Relaxed structures from a DFT study of the reaction MoO2Cl2 → MoO2Cl* + Cl* (dissociative adsorption) on bare Si(100), with buckled dimers (p(2×2))

They can include metastable forms and reference structures, such as a clean host or a free molecule. Learned potentials proposed many of the starting structures, and made any amorphous part.

A slab (Cl2H16MoO2Si56), relaxed in r2SCAN+rVV10 with the first 32 atoms held:
77
Lattice="10.8715 0 0 0 10.8715 0 0 0 27.5" pbc="T T F"
H 0.814 0.797 6.007
H 6.227 0.815 6
H 1.92 1.904 6.007
H 7.338 1.927 6
H 3.515 3.532 6.007
H 8.969 3.509 6
H 4.622 4.638 6.007
H 10.08 4.62 6
H 6.25 6.233 6.007
H 0.791 6.251 6
H 7.356 7.339 6.007
H 1.903 7.362 6
H 3.533 8.945 6
H 8.951 8.968 6.007
H 4.644 10.056 6
H 10.057 10.074 6.007
Si 0 0 6.928
Si 5.436 0 6.928
Si 2.718 2.718 6.928
Si 8.154 2.718 6.928
Si 0 5.436 6.928
Si 5.436 5.436 6.928
Si 2.718 8.154 6.928
Si 8.154 8.154 6.928
Si 4.077 1.359 8.287
Si 9.513 1.359 8.287
Si 1.359 4.077 8.287
Si 6.795 4.077 8.287
Si 4.077 6.795 8.287
Si 9.513 6.795 8.287
Si 1.359 9.513 8.287
Si 6.795 9.513 8.287
Si 10.835 2.754 9.636
Si 8.184 5.406 9.629
Si 5.413 8.177 9.637
Si 2.72 10.869 9.638
Si 8.141 0.02 9.653
Si 5.468 2.695 9.65
Si 2.699 5.448 9.653
Si 0.023 8.122 9.65
Si 1.334 1.385 10.916
Si 4.079 4.062 10.935
Si 6.81 6.78 10.889
Si 9.528 9.511 10.935
Si 4.063 9.526 11.045
Si 6.825 1.38 11.098
Si 9.505 4.083 11.088
Si 1.337 6.764 11.098
Si 5.447 5.444 12.228
Si 8.146 8.144 12.227
Si 10.852 0.024 12.268
Si 2.695 2.738 12.267
Si 5.424 0.018 12.432
Si 2.7 8.164 12.431
Si 8.198 2.734 12.537
Si 10.855 5.391 12.536
Si 3.974 1.382 13.696
Si 4.186 6.815 13.653
Si 6.774 9.403 13.652
Si 1.337 9.615 13.696
Si 9.708 1.407 13.833
Si 1.31 3.881 13.832
Si 6.779 4.2 13.786
Si 9.387 6.807 13.784
Si 3.262 4.894 14.556
Si 8.689 10.33 14.564
Si 4.869 3.275 14.689
Si 10.309 8.723 14.676
Si 2.272 0.446 15.042
Si 7.522 6.066 15.002
Si 5.764 7.825 15.07
Si 0.52 2.197 15.331
Cl 5.923 0.109 16.403
Cl 2.609 7.671 16.398
O 2.966 10.627 16.363
Mo 4.321 9.271 16.735
O 4.696 8.893 18.299

A slab (Cl2H16MoO2Si56), relaxed in r2SCAN+rVV10 with the first 32 atoms held:
77
Lattice="10.8715 0 0 0 10.8715 0 0 0 27.5" pbc="T T F"
H 0.814 0.797 6.007
H 6.227 0.815 6
H 1.92 1.904 6.007
H 7.338 1.927 6
H 3.515 3.532 6.007
H 8.969 3.509 6
H 4.622 4.638 6.007
H 10.08 4.62 6
H 6.25 6.233 6.007
H 0.791 6.251 6
H 7.356 7.339 6.007
H 1.903 7.362 6
H 3.533 8.945 6
H 8.951 8.968 6.007
H 4.644 10.056 6
H 10.057 10.074 6.007
Si 0 0 6.928
Si 5.436 0 6.928
Si 2.718 2.718 6.928
Si 8.154 2.718 6.928
Si 0 5.436 6.928
Si 5.436 5.436 6.928
Si 2.718 8.154 6.928
Si 8.154 8.154 6.928
Si 4.077 1.359 8.287
Si 9.513 1.359 8.287
Si 1.359 4.077 8.287
Si 6.795 4.077 8.287
Si 4.077 6.795 8.287
Si 9.513 6.795 8.287
Si 1.359 9.513 8.287
Si 6.795 9.513 8.287
Si 5.464 2.694 9.65
Si 10.838 2.752 9.641
Si 8.18 5.409 9.628
Si 0.025 8.125 9.65
Si 5.407 8.183 9.634
Si 2.72 10.87 9.641
Si 8.146 0.018 9.653
Si 2.7 5.443 9.653
Si 1.336 1.382 10.93
Si 4.077 4.06 10.94
Si 6.801 6.789 10.881
Si 9.53 9.512 10.94
Si 6.824 1.374 11.091
Si 9.503 4.086 11.086
Si 1.344 6.766 11.092
Si 4.062 9.527 11.055
Si 5.461 5.437 12.217
Si 8.154 8.128 12.217
Si 0.007 0.002 12.283
Si 2.715 2.711 12.283
Si 5.439 0.011 12.437
Si 2.707 8.15 12.439
Si 8.17 2.753 12.525
Si 10.836 5.419 12.525
Si 4.019 1.393 13.719
Si 4.201 6.799 13.657
Si 6.791 9.389 13.655
Si 1.325 9.57 13.722
Si 9.648 1.378 13.802
Si 1.339 3.941 13.803
Si 6.735 4.197 13.775
Si 9.393 6.855 13.775
Si 3.341 4.83 14.509
Si 8.758 10.247 14.51
Si 4.932 3.203 14.873
Si 10.386 8.657 14.875
Si 2.369 0.351 15.028
Si 7.531 6.058 14.982
Si 0.617 2.1 15.088
Si 5.797 7.794 15.073
Cl 5.958 0.088 16.38
Cl 2.644 7.634 16.402
O 2.988 10.607 16.402
Mo 4.359 9.241 16.799
O 4.755 8.862 18.358

A slab (Cl2H16MoO2Si56), relaxed in r2SCAN+rVV10 with the first 32 atoms held:
77
Lattice="10.8715 0 0 0 10.8715 0 0 0 27.5" pbc="T T F"
H 0.814 0.797 6.007
H 6.227 0.815 6
H 1.92 1.904 6.007
H 7.338 1.927 6
H 3.515 3.532 6.007
H 8.969 3.509 6
H 4.622 4.638 6.007
H 10.08 4.62 6
H 6.25 6.233 6.007
H 0.791 6.251 6
H 7.356 7.339 6.007
H 1.903 7.362 6
H 3.533 8.945 6
H 8.951 8.968 6.007
H 4.644 10.056 6
H 10.057 10.074 6.007
Si 0 0 6.928
Si 5.436 0 6.928
Si 2.718 2.718 6.928
Si 8.154 2.718 6.928
Si 0 5.436 6.928
Si 5.436 5.436 6.928
Si 2.718 8.154 6.928
Si 8.154 8.154 6.928
Si 4.077 1.359 8.287
Si 9.513 1.359 8.287
Si 1.359 4.077 8.287
Si 6.795 4.077 8.287
Si 4.077 6.795 8.287
Si 9.513 6.795 8.287
Si 1.359 9.513 8.287
Si 6.795 9.513 8.287
Si 8.125 0.028 9.637
Si 5.467 2.686 9.636
Si 2.707 5.449 9.639
Si 0.016 8.139 9.639
Si 10.847 2.736 9.652
Si 8.168 5.415 9.652
Si 5.413 8.181 9.65
Si 2.742 10.852 9.65
Si 1.363 1.357 10.934
Si 4.097 4.066 10.908
Si 6.791 6.801 10.934
Si 9.505 9.53 10.908
Si 6.792 1.353 11.085
Si 9.488 4.055 11.092
Si 1.361 6.795 11.052
Si 4.095 9.534 11.099
Si 2.743 2.704 12.242
Si 8.14 8.178 12.242
Si 10.864 0.012 12.256
Si 5.449 5.428 12.256
Si 10.869 5.433 12.434
Si 2.716 8.154 12.447
Si 5.456 0.021 12.53
Si 8.128 2.691 12.519
Si 1.45 4.053 13.677
Si 4.097 6.707 13.698
Si 9.49 6.886 13.678
Si 1.272 9.536 13.7
Si 9.464 1.179 13.789
Si 4.092 1.52 13.787
Si 6.617 4.029 13.789
Si 6.959 9.532 13.787
Si 0.568 2.101 14.539
Si 7.547 5.997 14.551
Si 2.205 0.533 14.711
Si 5.978 7.633 14.687
Si 3.236 4.91 14.937
Si 10.347 8.672 14.938
Si 4.936 3.199 15.217
Si 8.636 10.372 15.222
O 2.576 5.521 16.363
O 0.082 8.012 16.367
Mo 1.256 6.693 16.907
Cl 10.538 5.103 17.192
Cl 2.419 7.86 18.427

A slab (Cl2H16MoO2Si56, net moment 2 μB), relaxed in r2SCAN+rVV10 with the first 32 atoms held:
77
Lattice="10.8715 0 0 0 10.8715 0 0 0 27.5" pbc="T T F"
H 0.814 0.797 6.007
H 6.227 0.815 6
H 1.92 1.904 6.007
H 7.338 1.927 6
H 3.515 3.532 6.007
H 8.969 3.509 6
H 4.622 4.638 6.007
H 10.08 4.62 6
H 6.25 6.233 6.007
H 0.791 6.251 6
H 7.356 7.339 6.007
H 1.903 7.362 6
H 3.533 8.945 6
H 8.951 8.968 6.007
H 4.644 10.056 6
H 10.057 10.074 6.007
Si 0 0 6.928
Si 5.436 0 6.928
Si 2.718 2.718 6.928
Si 8.154 2.718 6.928
Si 0 5.436 6.928
Si 5.436 5.436 6.928
Si 2.718 8.154 6.928
Si 8.154 8.154 6.928
Si 4.077 1.359 8.287
Si 9.513 1.359 8.287
Si 1.359 4.077 8.287
Si 6.795 4.077 8.287
Si 4.077 6.795 8.287
Si 9.513 6.795 8.287
Si 1.359 9.513 8.287
Si 6.795 9.513 8.287
Si 8.126 0.03 9.636
Si 5.47 2.686 9.636
Si 10.844 2.734 9.65
Si 2.714 5.449 9.642
Si 8.165 5.413 9.65
Si 0.018 8.145 9.642
Si 5.406 8.185 9.647
Si 2.745 10.846 9.647
Si 1.372 1.36 10.922
Si 4.119 4.079 10.919
Si 6.793 6.812 10.922
Si 9.518 9.551 10.919
Si 1.358 6.79 11.047
Si 6.782 1.343 11.084
Si 9.479 4.046 11.09
Si 4.086 9.525 11.104
Si 2.761 2.702 12.221
Si 8.138 8.197 12.221
Si 0.017 0.034 12.283
Si 5.469 5.453 12.283
Si 10.862 5.426 12.417
Si 5.446 0.01 12.531
Si 8.116 2.68 12.517
Si 2.704 8.141 12.455
Si 1.438 4.033 13.647
Si 9.468 6.874 13.647
Si 4.077 6.692 13.717
Si 1.255 9.513 13.717
Si 9.413 1.158 13.818
Si 4.065 1.504 13.777
Si 6.594 3.978 13.818
Si 6.94 9.501 13.777
Si 0.544 2.069 14.474
Si 7.504 5.979 14.474
Si 2.207 0.49 14.769
Si 5.926 7.643 14.77
Si 3.223 4.865 14.942
Si 10.299 8.66 14.942
Si 4.921 3.146 15.27
Si 8.581 10.358 15.272
O 2.54 5.474 16.355
O 0.036 7.977 16.356
Cl 10.432 4.997 16.661
Mo 1.208 6.646 16.876
Cl 2.549 7.986 18.147

A slab (Cl2H16MoO2Si56), relaxed in r2SCAN+rVV10 with the first 32 atoms held:
77
Lattice="10.8715 0 0 0 10.8715 0 0 0 27.5" pbc="T T F"
H 0.814 0.797 6.007
H 6.227 0.815 6
H 1.92 1.904 6.007
H 7.338 1.927 6
H 3.515 3.532 6.007
H 8.969 3.509 6
H 4.622 4.638 6.007
H 10.08 4.62 6
H 6.25 6.233 6.007
H 0.791 6.251 6
H 7.356 7.339 6.007
H 1.903 7.362 6
H 3.533 8.945 6
H 8.951 8.968 6.007
H 4.644 10.056 6
H 10.057 10.074 6.007
Si 0 0 6.928
Si 5.436 0 6.928
Si 2.718 2.718 6.928
Si 8.154 2.718 6.928
Si 0 5.436 6.928
Si 5.436 5.436 6.928
Si 2.718 8.154 6.928
Si 8.154 8.154 6.928
Si 4.077 1.359 8.287
Si 9.513 1.359 8.287
Si 1.359 4.077 8.287
Si 6.795 4.077 8.287
Si 4.077 6.795 8.287
Si 9.513 6.795 8.287
Si 1.359 9.513 8.287
Si 6.795 9.513 8.287
Si 8.151 0.014 9.649
Si 5.496 2.671 9.633
Si 10.823 2.762 9.637
Si 2.708 5.445 9.648
Si 0.038 8.139 9.644
Si 2.74 10.829 9.635
Si 8.136 5.438 9.654
Si 5.393 8.188 9.651
Si 1.342 1.35 10.856
Si 4.137 4.065 10.891
Si 9.537 9.516 10.942
Si 6.739 6.807 10.955
Si 6.823 1.337 11.095
Si 9.472 4.097 11.08
Si 1.379 6.811 11.074
Si 4.058 9.506 11.115
Si 2.765 2.65 12.119
Si 8.155 8.157 12.249
Si 0.013 0.056 12.272
Si 5.378 5.451 12.313
Si 10.845 5.482 12.426
Si 8.124 2.746 12.513
Si 2.727 8.122 12.548
Si 5.456 10.852 12.49
Si 1.465 4.002 13.453
Si 4.127 1.502 13.727
Si 9.605 1.394 13.805
Si 6.601 4.055 13.797
Si 9.49 6.921 13.764
Si 6.792 9.359 13.78
Si 1.211 9.5 13.774
Si 4.122 6.7 13.889
Si 2.14 0.627 14.489
Si 7.425 6.103 14.51
Si 8.848 10.172 14.544
Si 0.589 2.387 14.9
Si 3.184 4.713 14.891
Si 5.869 7.684 15.2
Si 10.418 8.586 15.203
Si 4.975 3.112 15.258
O 2.153 4.623 16.25
Mo 0.928 3.613 17.22
O 10.452 4.586 17.314
Cl 0.01 1.508 17.721
Cl 2.231 3.44 19.088

A slab (Cl2H16MoO2Si56), relaxed in r2SCAN+rVV10 with the first 32 atoms held:
77
Lattice="10.8715 0 0 0 10.8715 0 0 0 27.5" pbc="T T F"
H 0.814 0.798 6.007
H 6.227 0.815 6
H 1.92 1.904 6.007
H 7.338 1.927 6
H 3.515 3.532 6.007
H 8.969 3.509 6
H 4.622 4.638 6.007
H 10.08 4.62 6
H 6.25 6.233 6.007
H 0.791 6.251 6
H 7.356 7.339 6.007
H 1.903 7.362 6
H 3.533 8.945 6
H 8.951 8.968 6.007
H 4.644 10.056 6
H 10.057 10.074 6.007
Si 0 0 6.928
Si 5.436 0 6.928
Si 2.718 2.718 6.928
Si 8.154 2.718 6.928
Si 0 5.436 6.928
Si 5.436 5.436 6.928
Si 2.718 8.154 6.928
Si 8.154 8.154 6.928
Si 4.077 1.359 8.287
Si 9.513 1.359 8.287
Si 1.359 4.077 8.287
Si 6.795 4.077 8.287
Si 4.077 6.795 8.287
Si 9.513 6.795 8.287
Si 1.359 9.513 8.287
Si 6.795 9.513 8.287
Si 8.141 0.004 9.646
Si 5.482 2.664 9.637
Si 10.835 2.758 9.648
Si 8.196 5.413 9.634
Si 0.018 8.116 9.647
Si 5.39 8.198 9.633
Si 2.716 0.016 9.651
Si 2.71 5.448 9.651
Si 1.354 1.42 10.948
Si 4.103 4.039 10.903
Si 6.811 6.819 10.853
Si 9.52 9.5 10.938
Si 6.814 1.329 11.093
Si 9.516 4.09 11.113
Si 1.341 6.768 11.083
Si 4.049 9.544 11.072
Si 5.523 5.413 12.146
Si 0.004 0.01 12.251
Si 2.713 2.783 12.299
Si 8.109 8.155 12.257
Si 2.674 8.174 12.436
Si 5.397 0.018 12.494
Si 8.172 2.694 12.492
Si 0.031 5.41 12.553
Si 4.152 6.691 13.492
Si 6.626 3.982 13.747
Si 9.679 1.377 13.781
Si 4.058 1.509 13.766
Si 9.474 6.898 13.752
Si 6.747 9.419 13.778
Si 1.215 9.516 13.768
Si 1.452 4.003 13.892
Si 2.03 0.693 14.543
Si 7.477 5.973 14.508
Si 8.824 10.2 14.504
Si 3.449 4.941 14.897
Si 5.782 7.601 14.934
Si 10.371 8.603 15.136
Si 0.464 2.283 15.238
Si 5.008 3.112 15.236
O 3.598 5.866 16.331
Cl 4.47 9.815 16.422
Mo 4.11 7.522 16.988
Cl 1.989 8.238 17.5
O 5.062 7.276 18.326

A slab (Cl2H16MoO2Si56), relaxed in r2SCAN+rVV10 with the first 32 atoms held:
77
Lattice="10.8715 0 0 0 10.8715 0 0 0 27.5" pbc="T T F"
H 0.814 0.797 6.007
H 6.227 0.815 6
H 1.92 1.904 6.007
H 7.338 1.927 6
H 3.515 3.532 6.007
H 8.969 3.509 6
H 4.622 4.638 6.007
H 10.08 4.62 6
H 6.25 6.233 6.007
H 0.791 6.251 6
H 7.356 7.339 6.007
H 1.903 7.362 6
H 3.533 8.945 6
H 8.951 8.968 6.007
H 4.644 10.056 6
H 10.057 10.074 6.007
Si 0 0 6.928
Si 5.436 0 6.928
Si 2.718 2.718 6.928
Si 8.154 2.718 6.928
Si 0 5.436 6.928
Si 5.436 5.436 6.928
Si 2.718 8.154 6.928
Si 8.154 8.154 6.928
Si 4.077 1.359 8.287
Si 9.513 1.359 8.287
Si 1.359 4.077 8.287
Si 6.795 4.077 8.287
Si 4.077 6.795 8.287
Si 9.513 6.795 8.287
Si 1.359 9.513 8.287
Si 6.795 9.513 8.287
Si 5.468 2.695 9.644
Si 10.825 2.757 9.648
Si 2.697 5.449 9.644
Si 8.175 5.401 9.635
Si 5.396 8.19 9.635
Si 2.721 10.854 9.642
Si 8.161 0.02 9.651
Si 0.035 8.133 9.655
Si 1.321 1.363 10.911
Si 4.095 4.088 10.926
Si 6.795 6.798 10.868
Si 9.55 9.532 10.955
Si 6.839 1.379 11.07
Si 9.497 4.082 11.117
Si 1.344 6.753 11.087
Si 4.044 9.51 11.082
Si 2.731 2.68 12.205
Si 5.471 5.448 12.233
Si 8.202 8.089 12.173
Si 0.052 0.02 12.353
Si 5.469 0.009 12.398
Si 10.823 5.45 12.537
Si 2.672 8.119 12.474
Si 8.141 2.75 12.552
Si 6.843 9.361 13.548
Si 4.115 1.479 13.654
Si 1.36 3.923 13.749
Si 4.145 6.743 13.719
Si 6.673 4.186 13.8
Si 9.459 6.967 13.805
Si 1.219 9.447 13.804
Si 9.492 1.259 13.878
Si 3.47 4.629 14.466
Si 0.737 1.858 14.671
Si 2.614 0.149 14.847
Si 8.659 10.129 14.814
Si 7.591 6.053 14.969
Si 5.837 7.79 15.001
Si 5.042 3.092 15.149
Si 10.433 8.551 15.304
O 3.497 10.43 16.119
Mo 5.1 9.497 16.68
Cl 7.237 10.617 16.654
Cl 8.101 5.517 16.911
O 5.03 8.529 18.021

A slab (Cl2H16MoO2Si56), relaxed in r2SCAN+rVV10 with the first 32 atoms held:
77
Lattice="10.8715 0 0 0 10.8715 0 0 0 27.5" pbc="T T F"
H 0.814 0.797 6.007
H 6.227 0.815 6
H 1.92 1.904 6.007
H 7.338 1.927 6
H 3.515 3.532 6.007
H 8.969 3.509 6
H 4.622 4.638 6.007
H 10.08 4.62 6
H 6.25 6.233 6.007
H 0.791 6.251 6
H 7.356 7.339 6.007
H 1.903 7.362 6
H 3.533 8.945 6
H 8.951 8.968 6.007
H 4.644 10.056 6
H 10.057 10.074 6.007
Si 0 0 6.928
Si 5.436 0 6.928
Si 2.718 2.718 6.928
Si 8.154 2.718 6.928
Si 0 5.436 6.928
Si 5.436 5.436 6.928
Si 2.718 8.154 6.928
Si 8.154 8.154 6.928
Si 4.077 1.359 8.287
Si 9.513 1.359 8.287
Si 1.359 4.077 8.287
Si 6.795 4.077 8.287
Si 4.077 6.795 8.287
Si 9.513 6.795 8.287
Si 1.359 9.513 8.287
Si 6.795 9.513 8.287
Si 8.149 0.016 9.646
Si 10.826 2.763 9.642
Si 2.703 5.442 9.646
Si 8.175 5.412 9.642
Si 5.394 8.195 9.632
Si 2.728 10.86 9.642
Si 5.473 2.69 9.651
Si 0.03 8.117 9.65
Si 1.332 1.379 10.899
Si 4.087 4.069 10.931
Si 6.779 6.805 10.876
Si 9.524 9.503 10.93
Si 6.847 1.375 11.088
Si 9.502 4.088 11.115
Si 1.347 6.746 11.09
Si 4.063 9.525 11.084
Si 0.02 0 12.246
Si 2.716 2.694 12.233
Si 5.476 5.429 12.222
Si 8.164 8.106 12.21
Si 5.462 0.029 12.441
Si 2.687 8.131 12.451
Si 8.168 2.745 12.557
Si 10.846 5.425 12.553
Si 4.09 1.492 13.689
Si 4.16 6.753 13.688
Si 6.839 9.417 13.662
Si 1.226 9.503 13.706
Si 9.656 1.321 13.81
Si 1.39 3.922 13.797
Si 6.675 4.167 13.796
Si 9.434 6.925 13.792
Si 3.475 4.671 14.498
Si 8.899 10.11 14.522
Si 2.48 0.249 14.838
Si 0.71 2.004 15.007
Si 7.597 6.009 14.993
Si 5.84 7.753 14.996
Si 5.039 3.113 15.16
Si 10.477 8.551 15.179
O 3.273 10.336 16.092
Mo 4.618 9.174 16.753
Cl 8.129 5.475 16.924
Cl 6.546 10.229 17.359
O 4.155 7.964 17.795

A slab (Cl2H16MoO2Si56), relaxed in r2SCAN+rVV10 with the first 32 atoms held:
77
Lattice="10.8715 0 0 0 10.8715 0 0 0 27.5" pbc="T T F"
H 0.814 0.797 6.007
H 6.227 0.815 6
H 1.92 1.904 6.007
H 7.338 1.927 6
H 3.515 3.532 6.007
H 8.969 3.509 6
H 4.622 4.638 6.007
H 10.08 4.62 6
H 6.25 6.233 6.007
H 0.791 6.251 6
H 7.356 7.339 6.007
H 1.903 7.362 6
H 3.533 8.945 6
H 8.951 8.968 6.007
H 4.644 10.056 6
H 10.057 10.074 6.007
Si 0 0 6.928
Si 5.436 0 6.928
Si 2.718 2.718 6.928
Si 8.154 2.718 6.928
Si 0 5.436 6.928
Si 5.436 5.436 6.928
Si 2.718 8.154 6.928
Si 8.154 8.154 6.928
Si 4.077 1.359 8.287
Si 9.513 1.359 8.287
Si 1.359 4.077 8.287
Si 6.795 4.077 8.287
Si 4.077 6.795 8.287
Si 9.513 6.795 8.287
Si 1.359 9.513 8.287
Si 6.795 9.513 8.287
Si 8.119 0.042 9.648
Si 5.475 2.692 9.635
Si 8.173 5.407 9.645
Si 2.685 5.471 9.636
Si 0.021 8.147 9.642
Si 5.419 8.178 9.643
Si 10.848 2.714 9.651
Si 2.735 10.84 9.655
Si 4.077 4.073 10.868
Si 6.78 6.779 10.925
Si 9.512 9.547 10.911
Si 1.336 1.324 10.955
Si 6.793 1.371 11.117
Si 9.49 4.036 11.07
Si 1.365 6.824 11.082
Si 4.116 9.53 11.087
Si 2.783 2.67 12.173
Si 5.424 5.401 12.232
Si 8.191 8.14 12.205
Si 10.863 5.402 12.399
Si 10.851 10.819 12.354
Si 5.422 0.049 12.537
Si 2.753 8.2 12.474
Si 8.122 2.731 12.552
Si 1.513 4.029 13.549
Si 4.129 6.726 13.72
Si 9.393 6.757 13.654
Si 6.948 9.512 13.749
Si 3.904 1.412 13.804
Si 6.687 4.199 13.798
Si 1.424 9.652 13.804
Si 9.613 1.38 13.879
Si 6.244 7.401 14.465
Si 9.012 10.137 14.672
Si 0.743 2.213 14.814
Si 10.721 8.259 14.847
Si 4.82 3.279 14.967
Si 3.083 5.035 15.004
Si 7.78 5.829 15.15
Si 2.322 0.438 15.304
O 0.441 7.376 16.118
Cl 0.256 3.636 16.653
Mo 1.374 5.773 16.68
Cl 5.37 2.755 16.902
O 2.341 5.843 18.022

A slab (Cl2H16MoO2Si56), relaxed in r2SCAN+rVV10 with the first 32 atoms held:
77
Lattice="10.8715 0 0 0 10.8715 0 0 0 27.5" pbc="T T F"
H 0.814 0.797 6.007
H 6.227 0.815 6
H 1.92 1.904 6.007
H 7.338 1.927 6
H 3.515 3.532 6.007
H 8.969 3.509 6
H 4.622 4.638 6.007
H 10.08 4.62 6
H 6.25 6.233 6.007
H 0.791 6.251 6
H 7.356 7.339 6.007
H 1.903 7.362 6
H 3.533 8.945 6
H 8.951 8.968 6.007
H 4.644 10.056 6
H 10.057 10.074 6.007
Si 0 0 6.928
Si 5.436 0 6.928
Si 2.718 2.718 6.928
Si 8.154 2.718 6.928
Si 0 5.436 6.928
Si 5.436 5.436 6.928
Si 2.718 8.154 6.928
Si 8.154 8.154 6.928
Si 4.077 1.359 8.287
Si 9.513 1.359 8.287
Si 1.359 4.077 8.287
Si 6.795 4.077 8.287
Si 4.077 6.795 8.287
Si 9.513 6.795 8.287
Si 1.359 9.513 8.287
Si 6.795 9.513 8.287
Si 8.113 0.041 9.643
Si 5.464 2.692 9.642
Si 10.851 2.727 9.646
Si 2.681 5.473 9.633
Si 0.016 8.139 9.641
Si 5.425 8.173 9.646
Si 8.178 5.403 9.651
Si 2.751 10.845 9.651
Si 1.365 1.351 10.93
Si 4.07 4.089 10.876
Si 6.8 6.789 10.931
Si 9.497 9.534 10.898
Si 6.787 1.367 11.116
Si 9.494 4.029 11.088
Si 1.35 6.805 11.084
Si 4.122 9.528 11.09
Si 2.764 2.708 12.21
Si 5.443 5.397 12.223
Si 8.178 8.155 12.234
Si 0 10.85 12.244
Si 10.841 5.41 12.443
Si 2.74 8.185 12.451
Si 5.447 0.025 12.553
Si 8.126 2.705 12.557
Si 1.453 4.034 13.663
Si 4.118 6.712 13.688
Si 9.377 6.781 13.694
Si 1.368 9.646 13.705
Si 9.552 1.215 13.807
Si 3.946 1.438 13.791
Si 6.706 4.2 13.798
Si 6.949 9.481 13.797
Si 0.762 1.973 14.522
Si 6.199 7.396 14.5
Si 10.623 8.393 14.841
Si 4.863 3.276 14.992
Si 3.119 5.032 14.995
Si 8.868 10.162 15.004
Si 2.32 0.395 15.178
Si 7.758 5.833 15.169
O 0.536 7.607 16.097
Mo 1.716 6.272 16.753
Cl 5.402 2.739 16.92
Cl 0.678 4.343 17.384
O 2.947 6.745 17.764

A slab (Cl2H16MoO2Si56), relaxed in r2SCAN+rVV10 with the first 32 atoms held:
77
Lattice="10.8715 0 0 0 10.8715 0 0 0 27.5" pbc="T T F"
H 0.814 0.797 6.007
H 6.227 0.815 6
H 1.92 1.904 6.007
H 7.338 1.927 6
H 3.515 3.532 6.007
H 8.969 3.509 6
H 4.622 4.638 6.007
H 10.08 4.62 6
H 6.25 6.233 6.007
H 0.791 6.251 6
H 7.356 7.339 6.007
H 1.903 7.362 6
H 3.533 8.945 6
H 8.951 8.968 6.007
H 4.644 10.056 6
H 10.057 10.074 6.007
Si 0 0 6.928
Si 5.436 0 6.928
Si 2.718 2.718 6.928
Si 8.154 2.718 6.928
Si 0 5.436 6.928
Si 5.436 5.436 6.928
Si 2.718 8.154 6.928
Si 8.154 8.154 6.928
Si 4.077 1.359 8.287
Si 9.513 1.359 8.287
Si 1.359 4.077 8.287
Si 6.795 4.077 8.287
Si 4.077 6.795 8.287
Si 9.513 6.795 8.287
Si 1.359 9.513 8.287
Si 6.795 9.513 8.287
Si 8.158 0.017 9.648
Si 5.467 2.698 9.644
Si 10.829 2.753 9.649
Si 8.175 5.401 9.636
Si 2.704 5.451 9.645
Si 0.036 8.129 9.649
Si 5.397 8.187 9.639
Si 2.722 10.852 9.641
Si 1.335 1.367 10.914
Si 4.101 4.09 10.932
Si 6.789 6.785 10.878
Si 9.555 9.53 10.948
Si 6.833 1.375 11.063
Si 9.498 4.082 11.113
Si 1.344 6.757 11.081
Si 4.04 9.507 11.081
Si 2.726 2.698 12.205
Si 8.181 8.101 12.176
Si 0.054 0.02 12.34
Si 5.457 5.471 12.265
Si 5.443 0.031 12.393
Si 8.142 2.741 12.536
Si 10.847 5.427 12.528
Si 2.668 8.117 12.474
Si 6.815 9.382 13.541
Si 4.12 1.524 13.654
Si 1.427 3.956 13.741
Si 4.075 6.682 13.718
Si 6.631 4.091 13.824
Si 9.515 6.971 13.797
Si 1.224 9.46 13.798
Si 9.497 1.26 13.859
Si 0.735 1.901 14.641
Si 7.462 6.146 14.556
Si 2.607 0.185 14.83
Si 8.633 10.145 14.81
Si 3.292 4.805 14.939
Si 5.735 7.814 14.956
Si 4.994 3.097 15.232
Si 10.427 8.575 15.309
O 3.496 10.455 16.098
Cl 7.261 10.632 16.649
Mo 5.1 9.534 16.657
Cl 2.633 5.492 16.797
O 5.02 8.574 18.002

A slab (Cl2H16MoO2Si56), relaxed in r2SCAN+rVV10 with the first 32 atoms held:
77
Lattice="10.8715 0 0 0 10.8715 0 0 0 27.5" pbc="T T F"
H 0.814 0.798 6.007
H 6.227 0.815 6
H 1.92 1.904 6.007
H 7.338 1.927 6
H 3.515 3.532 6.007
H 8.969 3.509 6
H 4.622 4.638 6.007
H 10.08 4.62 6
H 6.25 6.233 6.007
H 0.791 6.251 6
H 7.356 7.339 6.007
H 1.903 7.362 6
H 3.533 8.945 6
H 8.951 8.968 6.007
H 4.644 10.056 6
H 10.057 10.074 6.007
Si 0 0 6.928
Si 5.436 0 6.928
Si 2.718 2.718 6.928
Si 8.154 2.718 6.928
Si 0 5.436 6.928
Si 5.436 5.436 6.928
Si 2.718 8.154 6.928
Si 8.154 8.154 6.928
Si 4.077 1.359 8.287
Si 9.513 1.359 8.287
Si 1.359 4.077 8.287
Si 6.795 4.077 8.287
Si 4.077 6.795 8.287
Si 9.513 6.795 8.287
Si 1.359 9.513 8.287
Si 6.795 9.513 8.287
Si 8.14 0.023 9.645
Si 8.18 5.404 9.636
Si 2.711 5.451 9.642
Si 0.042 8.119 9.643
Si 5.403 8.193 9.63
Si 2.706 10.866 9.65
Si 5.47 2.699 9.65
Si 10.835 2.733 9.653
Si 4.093 4.086 10.931
Si 6.779 6.787 10.876
Si 9.544 9.516 10.905
Si 1.321 1.352 10.966
Si 6.823 1.375 11.092
Si 9.5 4.067 11.093
Si 1.372 6.77 11.088
Si 4.057 9.532 11.058
Si 2.715 2.734 12.24
Si 8.17 8.136 12.154
Si 10.796 0.002 12.342
Si 5.459 5.453 12.255
Si 5.407 0.029 12.433
Si 8.169 2.728 12.543
Si 0.038 5.382 12.483
Si 2.746 8.132 12.466
Si 6.845 9.429 13.565
Si 4.069 1.519 13.712
Si 9.442 6.813 13.661
Si 1.353 3.89 13.806
Si 6.684 4.141 13.761
Si 4.196 6.787 13.768
Si 1.38 9.552 13.774
Si 9.619 1.365 13.881
Si 3.411 4.718 14.489
Si 10.244 8.779 14.582
Si 2.112 0.69 14.666
Si 7.641 5.963 14.926
Si 8.499 10.419 14.907
Si 6.007 7.734 15.004
Si 5.005 3.175 15.128
Si 0.451 2.268 15.31
O 7.838 10.419 16.425
Cl 4.232 10.533 16.666
Cl 8.263 5.468 16.839
Mo 6.243 9.385 16.794
O 6.247 8.414 18.143
